Relaxed structures from a DFT study of interstitial H near the interface of orthorhombic Hf0.5Zr0.5O2(100) on amorphous SiO2

They can include metastable forms and reference structures, such as a clean host or a free molecule. Learned potentials proposed many of the starting structures, and made any amorphous part.

A periodic cell (HHf25O174Si37Zr25, charge -1), relaxed in r2SCAN:
262
Lattice="11.3069 0 0 0.0483 11.343 0 0 0 25.8547" pbc="T T T"
O 9.711 8 0.016
O 2.894 6.031 0.132
O 11.249 10.279 0.074
O 6.747 1.087 0.182
O 4.977 7.67 0.225
O 9.325 1.873 0.264
O 0.37 6.784 0.312
O 7.294 8.852 0.263
O 4.914 4.141 0.413
O 2.498 10.947 0.44
Zr 2.455 1.862 0.945
Zr 9.138 4.123 0.933
Hf 1.126 4.966 0.922
Hf 3.586 9.312 1.056
Zr 11.324 8.606 1.199
Zr 4.658 5.868 1.281
Zr 6.856 10.708 1.279
Hf 10.505 0.61 1.419
Hf 5.932 2.789 1.364
Hf 8.254 7.406 1.402
O 8.823 10.739 1.743
O 4.279 1.618 1.817
O 10.938 3.691 1.82
O 6.612 6.207 1.86
O 1.892 8.459 1.894
O 7.708 3.332 2.429
O 5.341 10.1 2.414
O 0.952 1.096 2.486
O 2.039 3.424 2.465
O 8.917 5.615 2.583
O 9.928 7.935 2.567
O 3.221 5.595 2.651
O 4.192 7.919 2.659
O 11.059 10.24 2.701
O 6.516 1.028 2.757
O 0.719 6.151 2.949
O 5.308 4.034 3.024
O 7.503 8.68 2.976
O 9.802 1.625 3.106
O 3.038 10.732 3.081
Zr 4.62 0.527 3.633
Zr 0.277 2.858 3.615
Zr 7.076 5.125 3.647
Zr 2.442 7.342 3.618
Zr 9.288 9.711 3.721
Hf 7.975 1.824 4.018
Hf 3.442 4.089 4.016
Hf 10.324 6.31 4.013
Hf 5.667 8.603 3.964
Hf 1.272 10.899 3.992
O 3.508 1.999 4.479
O 10.342 4.247 4.518
O 5.837 6.54 4.475
O 1.256 8.799 4.509
O 8.108 11.11 4.535
O 5.083 10.346 5.048
O 0.519 1.296 5.052
O 7.313 3.565 5.066
O 2.77 5.822 5.126
O 9.587 8.101 5.063
O 1.691 3.568 5.244
O 8.481 5.84 5.224
O 6.192 1.306 5.344
O 3.955 8.094 5.265
O 10.726 10.394 5.283
O 4.698 4.261 5.729
O 0.194 6.525 5.731
O 6.977 8.819 5.684
O 2.478 11.09 5.746
O 9.181 2.023 5.77
Zr 2.321 1.815 6.298
Zr 9.122 4.093 6.301
Zr 4.59 6.356 6.284
Zr 0.09 8.64 6.275
Zr 6.868 10.9 6.296
Hf 10.383 0.642 6.619
Hf 8.139 7.434 6.592
Hf 3.667 9.689 6.619
Hf 5.873 2.888 6.668
Hf 1.38 5.142 6.662
O 6.445 6.237 7.114
O 1.944 8.559 7.136
O 4.153 1.744 7.201
O 10.965 3.978 7.172
O 8.695 10.842 7.182
O 0.838 1.139 7.619
O 7.637 3.442 7.732
O 3.16 5.665 7.705
O 9.904 7.964 7.651
O 5.419 10.244 7.675
O 8.795 5.697 7.849
O 11.053 10.225 7.836
O 4.295 7.989 7.871
O 6.545 1.167 7.995
O 2.008 3.4 7.951
O 7.525 8.57 8.337
O 9.776 1.759 8.44
O 5.25 3.96 8.436
O 0.765 6.269 8.356
O 3.078 10.819 8.394
Zr 6.953 5.232 8.921
Zr 2.517 7.445 8.888
Zr 9.23 9.751 8.895
Zr 4.758 0.652 8.979
Zr 0.187 2.897 8.965
Hf 10.221 6.436 9.186
Hf 1.228 10.839 9.155
Hf 5.712 8.718 9.298
Hf 7.943 1.942 9.365
Hf 3.434 4.053 9.359
O 5.702 6.62 9.692
O 1.212 8.778 9.654
O 10.309 4.368 9.825
O 3.536 1.979 10.003
O 8.293 11.289 9.986
O 0.638 1.224 10.127
O 9.612 8.168 10.242
O 2.735 5.837 10.271
O 5.16 10.473 10.276
O 7.305 3.716 10.428
O 8.416 5.992 10.41
O 10.721 10.396 10.374
O 1.608 3.56 10.641
O 3.899 8.218 10.553
O 6.195 1.468 10.654
O 11.315 6.56 11.027
O 7.029 8.963 10.953
O 4.665 4.308 11.068
O 2.261 10.844 11.137
O 9.17 2.222 11.163
Zr 2.185 1.566 11.533
Zr 9.048 4.297 11.51
Zr 4.46 6.417 11.464
Zr 0.145 8.682 11.459
Hf 10.002 0.426 11.682
Zr 6.749 10.975 11.704
Hf 8.242 7.571 11.842
Hf 1.241 5.284 11.864
Hf 5.91 3.056 12.133
O 6.394 6.388 12.167
O 1.845 8.229 12.289
Hf 3.365 9.521 12.314
O 10.879 4.009 12.511
O 0.275 1.493 12.626
O 8.474 11.132 12.614
O 3.014 5.819 12.856
O 9.89 8.198 12.882
O 3.479 0.992 12.98
O 8.787 5.822 13.015
O 10.976 10.342 12.957
O 5.176 10.392 13.112
O 6.087 1.277 13.168
O 7.455 3.822 13.25
O 4.625 7.759 13.198
O 1.899 3.285 13.285
Si 0.281 2.889 13.42
O 7.297 8.308 13.536
O 4.536 3.43 13.597
Si 6.117 7.255 13.583
Si 4.795 0.506 13.809
O 0.8 5.861 13.79
Si 10.322 9.291 14.026
Si 7.822 5.164 14.17
O 2.695 9.87 14.168
Si 2.277 6.13 14.344
Si 3.165 3.511 14.408
O 6.499 6.043 14.633
O 0.294 8.712 14.81
O 11.008 2.717 14.865
O 9.17 9.595 15.117
O 2.889 4.891 15.197
O 2.534 7.455 15.205
Si 1.862 8.937 15.177
O 4.739 0.649 15.433
O 2.854 2.344 15.488
O 8.695 4.965 15.509
O 0.323 0.288 15.89
Si 11.051 1.767 16.177
Si 4.078 1.806 16.401
O 9.47 7.349 16.449
O 9.504 1.571 16.591
O 5.055 3.108 16.565
Si 9.165 8.943 16.623
O 1.76 9.57 16.68
Si 9.395 5.763 16.753
O 10.799 5.023 17.089
Si 0.499 10.507 17.089
O 0.547 2.638 17.277
O 10.416 9.683 17.348
O 7.491 3.004 17.377
O 7.754 9.16 17.438
Si 6.028 3.507 17.8
O 3.626 1.375 17.895
Si 8.719 2.118 17.891
Si 11.095 3.793 18.127
O 8.603 5.559 18.127
O 6.071 5.087 18.177
O 0.706 0.055 18.399
O 8.18 0.855 18.717
O 9.75 3.071 18.71
Si 7.083 8.931 18.939
Si 7.297 5.787 19.015
O 5.548 2.65 19.078
O 7.213 7.363 19.252
O 5.501 9.198 19.29
Si 4.183 1.822 19.383
O 0.679 4.274 19.357
O 1.238 6.843 19.634
O 0.562 9.328 19.843
O 7.939 9.875 19.937
Si 0.397 10.934 19.914
Si 8.539 0.012 20.052
O 4.56 0.524 20.224
O 10.166 11.262 20.232
O 3.253 2.747 20.344
O 3.073 8.629 20.318
O 7.473 5.064 20.441
Si 1.135 5.412 20.382
Si 1.516 8.214 20.463
Si 4.638 8.865 20.658
O 1.385 0.258 20.907
O 2.587 5.127 20.999
O 5.056 4.428 21.144
O 7.923 0.824 21.28
Si 3.561 3.932 21.435
O 5.239 7.525 21.364
Si 6.551 4.606 21.689
O 0.135 5.541 21.656
Si 4.441 0.237 21.838
O 4.773 9.978 21.825
O 0.994 7.981 21.993
O 7.136 3.215 22.236
Si 7.154 1.613 22.428
Si 1.325 0.728 22.534
O 3.098 0.716 22.49
H 11.127 0.769 22.498
O 5.672 1.019 22.582
O 6.484 5.762 22.832
Si 0.434 6.672 22.788
Si 5.491 7.047 22.888
O 3.469 3.685 23.042
O 1.357 2.268 23.229
O 4.108 6.731 23.649
O 10.403 6.806 23.682
O 1.407 10.86 23.732
O 8.037 1.391 23.779
O 1.619 6.303 23.813
O 6.23 8.22 23.757
Si 2.569 2.841 24.112
Si 2.836 6.985 24.646
O 3.39 1.783 25.021
O 2.685 8.503 25.187
Si 7.939 1.908 25.273
Si 10.217 6.458 25.268
Si 5.919 8.693 25.251
Si 1.217 11.094 25.268
O 1.935 3.605 25.509
O 10.709 4.806 25.512
O 7.464 3.416 25.64
O 5.248 10.119 25.636
O 0.641 1.221 25.805
O 8.666 5.911 25.819

A periodic cell (HHf25O174Si37Zr25, charge -1), relaxed in r2SCAN:
262
Lattice="11.3069 0 0 0.0483 11.343 0 0 0 25.8547" pbc="T T T"
O 6.422 1.171 0.068
O 2.832 5.979 0.147
O 9.23 1.796 0.162
O 4.875 7.615 0.203
O 4.869 4.139 0.333
O 0.302 6.742 0.286
O 7.193 8.759 0.323
O 2.396 10.888 0.353
Zr 9.058 3.999 0.795
Zr 2.401 1.817 0.947
Hf 1.044 4.938 0.919
Hf 3.554 9.297 1.047
Zr 11.293 8.598 1.12
Zr 6.864 10.779 1.056
Hf 5.934 2.8 1.264
Zr 4.62 5.817 1.279
Hf 10.412 0.611 1.385
Hf 8.239 7.347 1.386
O 10.883 3.595 1.749
O 4.224 1.629 1.768
O 6.576 6.173 1.814
O 8.771 10.694 1.774
O 1.845 8.409 1.851
O 5.392 10.071 2.318
O 0.915 1.072 2.419
O 7.686 3.329 2.383
O 2.001 3.402 2.425
O 9.952 7.909 2.512
O 8.889 5.597 2.556
O 4.147 7.921 2.643
O 11.041 10.221 2.624
O 6.507 1.03 2.658
O 3.19 5.574 2.655
O 0.685 6.062 2.904
O 5.272 4.049 2.971
O 7.535 8.52 3.039
O 3.024 10.7 2.966
O 9.759 1.595 3.07
Zr 4.633 0.496 3.531
Zr 0.237 2.842 3.57
Zr 7.057 5.114 3.601
Zr 2.411 7.309 3.591
Zr 9.253 9.68 3.671
Hf 5.666 8.587 3.905
Hf 1.253 10.869 3.924
Hf 7.927 1.806 3.973
Hf 3.429 4.054 3.989
Hf 10.289 6.285 3.969
O 3.494 1.953 4.424
O 5.805 6.519 4.445
O 10.317 4.219 4.484
O 1.235 8.783 4.463
O 8.075 11.085 4.499
O 0.498 1.268 4.987
O 7.285 3.549 5.028
O 9.573 8.075 5.035
O 5.06 10.332 4.982
O 2.747 5.799 5.108
O 1.674 3.537 5.219
O 8.464 5.818 5.203
O 3.933 8.077 5.234
O 10.707 10.374 5.231
O 6.17 1.292 5.289
O 9.156 2.004 5.729
O 4.673 4.238 5.698
O 0.183 6.507 5.689
O 6.94 8.805 5.677
O 2.453 11.059 5.682
Zr 2.304 1.78 6.243
Zr 4.571 6.344 6.245
Zr 0.067 8.621 6.231
Zr 6.844 10.882 6.25
Zr 9.098 4.073 6.267
Hf 10.361 0.622 6.568
Hf 5.854 2.872 6.631
Hf 1.362 5.124 6.633
Hf 8.12 7.42 6.558
Hf 3.648 9.669 6.57
O 10.939 3.969 7.145
O 6.425 6.224 7.089
O 1.921 8.548 7.104
O 8.673 10.829 7.147
O 4.13 1.734 7.16
O 0.811 1.129 7.572
O 9.884 7.956 7.625
O 5.391 10.237 7.633
O 7.614 3.434 7.703
O 3.141 5.653 7.683
O 8.776 5.688 7.833
O 4.273 7.981 7.845
O 11.033 10.215 7.802
O 1.98 3.391 7.941
O 6.521 1.159 7.959
O 0.742 6.265 8.328
O 7.508 8.562 8.318
O 9.753 1.754 8.407
O 5.229 3.947 8.411
O 3.051 10.82 8.351
Zr 4.73 0.648 8.939
Zr 0.16 2.887 8.932
Zr 6.93 5.228 8.893
Zr 2.494 7.436 8.856
Zr 9.211 9.746 8.861
Hf 1.208 10.836 9.121
Hf 10.201 6.435 9.163
Hf 7.918 1.939 9.331
Hf 3.412 4.05 9.333
Hf 5.693 8.714 9.264
O 1.2 8.778 9.638
O 5.681 6.617 9.669
O 10.308 4.369 9.82
O 3.515 1.974 9.98
O 8.272 11.287 9.954
O 0.624 1.222 10.099
O 9.598 8.17 10.227
O 5.147 10.472 10.238
O 2.709 5.834 10.251
O 10.703 10.397 10.348
O 7.291 3.718 10.41
O 8.401 5.995 10.395
O 3.879 8.218 10.534
O 6.177 1.474 10.623
O 1.597 3.551 10.659
O 7.008 8.963 10.934
O 4.649 4.312 11.044
O 11.299 6.562 11.018
O 9.156 2.224 11.133
O 2.258 10.853 11.116
Zr 4.44 6.418 11.438
Zr 0.128 8.687 11.439
Zr 2.165 1.57 11.519
Zr 9.034 4.299 11.489
Hf 9.987 0.431 11.653
Zr 6.734 10.98 11.666
Hf 8.232 7.582 11.826
Hf 1.21 5.275 11.86
Hf 5.896 3.07 12.106
O 6.378 6.403 12.147
O 1.822 8.251 12.29
Hf 3.353 9.524 12.29
O 10.844 4.005 12.543
O 0.253 1.499 12.612
O 8.46 11.13 12.584
O 2.987 5.826 12.834
O 9.876 8.22 12.89
O 10.972 10.36 12.94
O 3.461 1.024 12.983
O 8.773 5.836 12.998
O 6.08 1.294 13.135
O 5.158 10.414 13.084
O 7.439 3.836 13.24
O 4.605 7.768 13.177
O 1.847 3.278 13.355
Si 0.231 2.87 13.451
O 7.283 8.32 13.525
O 4.513 3.451 13.577
Si 6.099 7.269 13.56
Si 4.789 0.529 13.785
O 0.781 5.88 13.787
Si 10.325 9.32 14.021
Si 7.805 5.184 14.151
O 2.699 9.896 14.158
Si 2.263 6.153 14.325
Si 3.156 3.534 14.413
O 6.478 6.056 14.613
O 0.295 8.759 14.826
O 10.875 2.634 14.868
O 9.204 9.661 15.145
O 2.887 4.925 15.188
O 2.523 7.478 15.19
Si 1.871 8.968 15.169
O 4.784 0.688 15.416
O 2.916 2.397 15.541
O 8.677 5.014 15.503
O 0.332 0.317 15.967
Si 11.012 1.775 16.24
Si 4.171 1.854 16.399
O 9.475 7.403 16.435
O 5.171 3.146 16.567
Si 9.218 8.998 16.643
Si 9.405 5.816 16.726
O 1.801 9.599 16.685
O 9.534 1.528 16.855
O 10.828 5.094 17.029
Si 0.555 10.527 17.14
O 0.571 2.705 17.242
O 10.481 9.692 17.403
O 7.586 3.11 17.482
O 7.834 9.246 17.5
Si 6.098 3.611 17.817
O 3.744 1.404 17.906
Si 8.784 2.246 18.103
Si 11.186 3.904 18.086
O 8.661 5.624 18.13
O 6.132 5.199 18.191
O 0.789 0.051 18.483
O 9.878 3.228 18.795
Si 7.375 5.869 19.045
Si 7.153 8.999 18.984
O 8.161 1.173 19.124
O 5.58 2.783 19.096
O 0.872 4.418 19.224
O 7.392 7.446 19.342
O 5.536 9.117 19.259
Si 4.3 1.848 19.389
O 1.473 6.949 19.692
O 0.675 9.392 20.009
O 7.841 10.047 20.012
Si 0.393 10.965 19.979
O 4.773 0.54 20.186
O 10.155 11.217 20.24
Si 8.536 0.117 20.296
Si 1.312 5.473 20.339
O 3.324 2.647 20.428
O 7.513 5.104 20.452
O 3.174 8.816 20.539
Si 1.648 8.28 20.601
Si 4.787 8.842 20.696
O 2.75 5.106 20.946
O 1.149 0.443 21.09
O 5.175 4.266 21.27
O 5.263 7.45 21.38
Si 3.642 3.883 21.47
O 0.261 5.544 21.577
O 8.203 0.738 21.746
Si 6.678 4.576 21.734
Si 4.791 0.199 21.782
O 5.212 9.976 21.779
O 1.064 7.972 22.087
O 7.419 3.249 22.251
O 3.348 0.402 22.427
Si 1.774 0.65 22.552
O 5.808 1.157 22.578
Si 7.343 1.703 22.753
Si 0.471 6.618 22.789
O 6.534 5.725 22.87
Si 5.498 6.973 22.918
O 1.438 2.132 23.115
O 3.414 3.67 23.063
O 4.096 6.656 23.643
O 10.405 6.734 23.628
O 1.235 10.925 23.632
O 1.626 6.191 23.814
O 6.22 8.149 23.778
Si 2.526 2.836 24.136
Si 2.821 6.923 24.657
H 8.864 10.672 24.773
O 3.295 1.694 24.96
O 8.055 11.142 25.001
Si 7.825 1.616 25.07
O 2.612 8.452 25.138
Si 10.167 6.407 25.224
Si 1.11 11.095 25.223
Si 5.859 8.624 25.261
O 1.868 3.56 25.477
O 10.673 4.755 25.451
O 7.444 3.275 25.579
O 5.158 10.05 25.557
O 0.563 1.216 25.745
O 8.626 5.859 25.768
O 9.661 7.966 25.801
O 11.129 10.263 25.799

A periodic cell (HHf25O174Si37Zr25, charge +1), relaxed in HSE06:
262
Lattice="11.3069 0 0 0.0483 11.343 0 0 0 25.8547" pbc="T T T"
O 6.716 1.148 0.127
O 9.685 8.079 0.065
O 11.297 10.252 0.106
O 9.332 1.973 0.248
O 2.871 6.032 0.182
O 4.929 7.676 0.229
O 7.237 8.839 0.231
O 4.912 4.179 0.405
O 0.325 6.824 0.354
H 9.049 10.072 0.398
O 2.524 10.955 0.375
Zr 2.452 1.855 0.949
Zr 9.124 4.158 0.941
Hf 1.091 4.987 0.935
Hf 3.547 9.283 1.062
O 8.825 10.737 1.072
Zr 6.693 10.729 1.162
Hf 5.926 2.826 1.344
Zr 4.639 5.871 1.32
Zr 11.298 8.598 1.291
Hf 10.518 0.675 1.358
Hf 8.212 7.421 1.434
O 4.28 1.63 1.783
O 10.921 3.708 1.826
O 6.575 6.277 1.91
O 1.862 8.518 1.928
O 5.251 10.087 2.344
O 0.946 1.084 2.436
O 7.681 3.345 2.421
O 2.023 3.409 2.436
O 8.876 5.622 2.589
O 9.881 7.926 2.623
O 6.533 0.959 2.691
O 3.199 5.591 2.671
O 4.152 7.904 2.66
O 10.861 10.294 2.709
O 0.711 6.173 2.923
O 7.5 8.861 2.887
O 9.762 1.613 3.02
O 5.298 4.073 2.996
O 3.002 10.779 3.06
Zr 4.597 0.515 3.608
Zr 0.269 2.84 3.603
Zr 2.432 7.322 3.649
Zr 7.064 5.119 3.671
Hf 5.663 8.601 3.939
Zr 9.265 9.603 3.894
Hf 7.961 1.821 4.003
Hf 3.438 4.08 4.025
Hf 10.329 6.263 4.033
Hf 1.228 10.87 3.981
O 3.535 2 4.457
O 10.358 4.226 4.502
O 5.875 6.575 4.484
O 1.226 8.789 4.489
O 8.163 11.132 4.5
O 0.502 1.27 5.001
O 5.102 10.337 4.996
O 7.309 3.56 5.053
O 2.772 5.818 5.128
O 9.609 8.043 5.113
O 1.692 3.542 5.221
O 8.493 5.81 5.228
O 3.967 8.09 5.249
O 6.211 1.293 5.304
O 10.74 10.345 5.323
O 7.073 8.852 5.591
O 9.195 2.028 5.725
O 4.713 4.281 5.699
O 0.223 6.517 5.709
O 2.477 11.088 5.695
Zr 2.317 1.789 6.278
Zr 9.117 4.071 6.309
Zr 4.584 6.354 6.291
Zr 0.111 8.604 6.322
Zr 6.875 10.901 6.273
Hf 10.368 0.635 6.622
Hf 8.125 7.413 6.621
Hf 3.665 9.692 6.607
Hf 5.867 2.881 6.656
Hf 1.384 5.125 6.672
O 6.433 6.25 7.112
O 1.954 8.572 7.126
O 4.142 1.749 7.166
O 10.956 3.993 7.165
O 8.688 10.843 7.167
O 0.836 1.137 7.58
O 5.427 10.243 7.618
O 7.635 3.438 7.707
O 3.166 5.667 7.693
O 9.905 7.952 7.653
O 8.778 5.691 7.848
O 11.043 10.22 7.846
O 1.999 3.398 7.931
O 4.287 7.992 7.853
O 6.532 1.17 7.959
O 0.774 6.29 8.327
O 7.526 8.582 8.297
O 9.782 1.771 8.4
O 5.256 3.958 8.406
O 3.084 10.832 8.353
Zr 6.948 5.217 8.922
Zr 2.526 7.437 8.892
Zr 9.235 9.742 8.894
Zr 4.759 0.649 8.953
Zr 0.192 2.886 8.951
Hf 10.226 6.418 9.19
Hf 1.24 10.825 9.155
Hf 5.718 8.709 9.284
Hf 7.943 1.929 9.351
Hf 3.439 4.039 9.355
O 1.23 8.773 9.646
O 5.718 6.617 9.674
O 10.335 4.359 9.823
O 3.551 1.971 9.982
O 8.313 11.285 9.954
O 0.651 1.222 10.095
O 9.616 8.162 10.227
O 5.189 10.478 10.218
O 2.745 5.834 10.251
O 7.321 3.711 10.402
O 8.43 5.975 10.399
O 10.73 10.384 10.368
O 3.91 8.208 10.532
O 6.209 1.461 10.616
O 1.625 3.547 10.619
O 7.043 8.969 10.919
O 4.683 4.318 11.035
O 11.33 6.561 11.007
O 9.178 2.218 11.128
O 2.282 10.854 11.11
Zr 4.466 6.415 11.445
Zr 0.139 8.672 11.448
Zr 2.188 1.558 11.513
Zr 9.056 4.284 11.497
Hf 10.002 0.419 11.671
Zr 6.749 10.973 11.673
Hf 8.246 7.569 11.832
Hf 1.242 5.269 11.856
Hf 5.916 3.057 12.111
O 6.393 6.402 12.143
O 1.832 8.246 12.274
Hf 3.358 9.513 12.323
O 10.874 3.994 12.515
O 0.285 1.492 12.598
O 8.462 11.134 12.578
O 3.018 5.826 12.825
O 9.901 8.198 12.876
O 10.972 10.339 12.944
O 3.475 0.995 12.956
O 8.788 5.819 12.982
O 6.09 1.278 13.122
O 5.177 10.407 13.069
O 7.462 3.832 13.218
O 4.626 7.763 13.165
O 1.902 3.285 13.262
Si 0.291 2.875 13.416
O 7.297 8.313 13.511
O 4.535 3.423 13.557
Si 6.117 7.264 13.559
Si 4.799 0.518 13.774
O 0.815 5.856 13.768
Si 10.343 9.287 14.022
Si 7.82 5.177 14.14
O 2.712 9.866 14.175
Si 2.29 6.129 14.32
Si 3.172 3.512 14.379
O 6.495 6.048 14.599
O 0.317 8.725 14.808
O 11.055 2.673 14.871
O 9.214 9.604 15.132
O 2.906 4.892 15.164
O 2.545 7.448 15.187
Si 1.882 8.932 15.182
O 4.764 0.676 15.397
O 2.862 2.349 15.463
O 8.694 5.003 15.479
O 0.363 0.296 16.003
Si 11.057 1.768 16.209
Si 4.099 1.827 16.36
O 9.522 7.36 16.449
O 5.041 3.153 16.521
O 9.499 1.58 16.587
Si 9.222 8.948 16.631
Si 9.402 5.777 16.727
O 1.793 9.548 16.693
O 10.788 5.01 17.06
Si 0.561 10.488 17.157
O 0.522 2.636 17.332
O 7.473 3.067 17.3
O 7.799 9.15 17.428
O 10.464 9.679 17.391
Si 6.02 3.587 17.733
Si 8.672 2.162 17.842
O 3.674 1.388 17.864
Si 11.048 3.81 18.131
O 6.079 5.162 18.126
O 8.611 5.581 18.104
O 0.887 11.298 18.522
O 8.057 0.932 18.672
O 9.696 3.091 18.695
Si 7.074 8.919 18.89
O 5.537 2.763 19.034
Si 7.311 5.814 18.992
O 5.459 9.068 19.171
Si 4.241 1.852 19.329
O 7.29 7.383 19.293
O 0.592 4.327 19.374
O 1.233 6.892 19.701
O 7.788 9.957 19.904
Si 8.441 0.062 19.971
Si 0.305 10.934 19.984
O 4.713 0.552 20.137
O 0.515 9.356 20.104
O 10.064 11.259 20.072
O 3.27 2.659 20.365
O 7.433 5.059 20.409
Si 1.108 5.434 20.392
O 3.062 8.72 20.364
Si 1.534 8.227 20.568
Si 4.665 8.792 20.579
O 2.578 5.084 20.924
O 0.974 0.41 21.16
O 5.038 4.369 21.195
O 7.99 0.882 21.264
O 5.152 7.441 21.335
Si 3.531 3.899 21.406
Si 4.685 0.16 21.709
Si 6.545 4.61 21.673
O 0.151 5.546 21.703
O 5.022 9.928 21.681
O 1.109 7.94 22.111
O 7.173 3.247 22.244
O 3.266 0.447 22.37
Si 7.233 1.656 22.419
Si 1.693 0.637 22.567
O 5.762 1.011 22.559
O 6.465 5.76 22.816
Si 0.449 6.652 22.851
Si 5.436 7.01 22.867
O 3.337 3.662 23.006
O 1.378 2.103 23.179
O 4.072 6.689 23.661
O 10.407 6.858 23.718
O 6.156 8.205 23.722
O 1.27 10.892 23.688
O 8.1 1.435 23.778
O 1.59 6.224 23.901
Si 2.493 2.851 24.125
Si 2.819 6.956 24.675
O 3.327 1.772 24.977
O 2.66 8.485 25.177
Si 5.872 8.661 25.218
Si 7.94 1.965 25.265
Si 10.193 6.515 25.298
Si 1.214 11.08 25.27
O 1.862 3.59 25.488
O 10.679 4.855 25.537
O 7.459 3.467 25.64
O 5.231 10.118 25.586
O 0.638 1.214 25.762
O 8.657 5.97 25.844
